Relaxed crystal structures

CsPb2Br5 (I4/mcm), relaxed in r2SCANh:
{"group": "I4/mcm", "cell": {"a": 8.519, "c": 15.547}, "sites": [["Cs", "4a", 0, 0, 0.25], ["Pb", "8h", 0.1686, 0.6686, 0], ["Br", "4c", 0, 0, 0], ["Br", "16l", 0.1541, 0.6541, 0.3734]]}

CsPb2Br5 (P21/c), relaxed in r2SCAN+rVV10:
{"group": "P2_1/c", "cell": {"a": 9.537, "b": 8.469, "c": 13.125, "beta": 89.85}, "sites": [["Cs", "4e", 0.5089, 0.0628, 0.1693], ["Pb", "4e", 0.0084, 0.0139, 0.1756], ["Pb", "4e", 0.2474, 0.4351, 0.9946], ["Br", "4e", 0.9557, 0.1666, 0.4045], ["Br", "4e", 0.2106, 0.0433, 0.9976], ["Br", "4e", 0.5419, 0.1806, 0.4321], ["Br", "4e", 0.2188, 0.3149, 0.2189], ["Br", "4e", 0.7828, 0.3515, 0.1885]]}
